Relaxed point defects in MgZrN2 (I41/amd)

Each is one defect in a periodic cell, named by the atoms that it adds and removes. Nearby atoms may have rearranged, and its site needn't be the most stable one. Unless it was free, the lattice is the bulk crystal's, which may come from another functional.

One N vacancy (Mg24N47Zr24), relaxed in PBEsol:
95
Lattice="-6.6617 -6.6617 -4.5772 6.6617 -6.6617 -4.5772 17.7645 -17.7645 0" pbc="T T T"
Mg 13.326 -26.647 -9.143
N 6.662 -19.982 -6.959
N 11.098 -19.98 -6.954
N 2.211 -15.529 -6.954
N 6.662 -15.542 -6.95
N 2.211 -11.115 -6.953
Zr 15.542 -26.645 -6.865
Mg 13.324 -24.426 -6.888
N 15.542 -24.427 -6.947
Zr 11.1 -22.2 -6.875
Zr 15.545 -22.209 -6.863
Mg 13.323 -19.983 -6.856
Zr 11.1 -17.758 -6.862
Zr 6.663 -17.74 -6.852
Mg 4.449 -15.555 -6.868
Mg 8.875 -15.556 -6.866
Zr 2.329 -13.322 -6.89
Mg 0 -11.079 -6.86
N 17.763 -26.646 -6.781
N 13.323 -22.204 -6.779
Mg 8.889 -19.983 -6.844
N 4.44 -17.761 -6.774
N 8.883 -17.761 -6.772
N 4.438 -13.322 -6.776
N 11.102 -22.208 -4.67
N 15.542 -22.209 -4.663
N 19.988 -22.209 -4.662
N 6.662 -17.764 -4.661
N 11.104 -17.762 -4.663
N 15.544 -17.763 -4.664
N 2.201 -13.321 -4.69
N 6.662 -13.322 -4.661
N 11.123 -13.321 -4.687
N -2.222 -8.88 -4.665
N 2.223 -8.88 -4.666
N 6.662 -8.88 -4.673
Mg 15.554 -24.427 -4.613
Mg 19.976 -24.43 -4.607
Zr 8.891 -22.201 -4.579
Zr 13.316 -22.202 -4.583
Zr 17.764 -22.209 -4.583
Mg 11.103 -19.982 -4.574
Mg 15.542 -19.987 -4.577
Zr 8.888 -17.76 -4.575
Zr 13.323 -17.767 -4.581
Mg 2.214 -15.531 -4.589
Mg 6.663 -15.541 -4.568
Mg 11.109 -15.532 -4.584
Zr 4.451 -13.317 -4.555
Zr 8.873 -13.324 -4.552
Mg 2.215 -11.111 -4.59
Mg 6.663 -11.103 -4.578
Zr 0 -8.881 -4.581
Zr 4.446 -8.887 -4.58
Zr 8.877 -8.888 -4.581
N 8.883 -19.986 -4.489
N 13.319 -19.986 -4.49
N 17.766 -19.986 -4.492
N 4.441 -15.54 -4.489
N 8.883 -15.541 -4.486
N 13.323 -15.537 -4.492
Zr 13.324 -13.322 -4.482
N 0 -11.106 -4.492
N 4.444 -11.102 -4.487
N 8.881 -11.103 -4.487
N -4.462 -6.662 -4.476
N 0.001 -6.662 -4.488
N 4.461 -6.662 -4.475
N 13.325 -17.763 -2.372
N 17.764 -17.764 -2.376
N 8.886 -13.32 -2.373
N 4.45 -8.869 -2.377
N 4.452 -4.456 -2.374
N 0.001 -4.447 -2.373
Zr 13.327 -19.989 -2.289
Zr 17.764 -19.993 -2.299
Mg 11.102 -17.765 -2.298
Mg 15.546 -17.766 -2.312
Zr 13.327 -15.57 -2.277
Mg 11.097 -13.323 -2.267
Zr 8.885 -11.1 -2.286
Mg 6.662 -8.904 -2.282
Zr 0 -6.659 -2.292
Zr 4.333 -6.66 -2.311
Mg -2.211 -4.428 -2.294
Mg 2.212 -4.429 -2.289
N 15.542 -19.987 -2.206
N 19.987 -19.987 -2.206
N 11.104 -15.543 -2.197
N 15.543 -15.543 -2.198
N 6.663 -11.101 -2.198
N 2.224 -6.663 -2.197
Mg 17.764 -17.766 -0.12
Zr 11.1 -11.1 -0.002
Mg 4.446 -4.45 -0.011
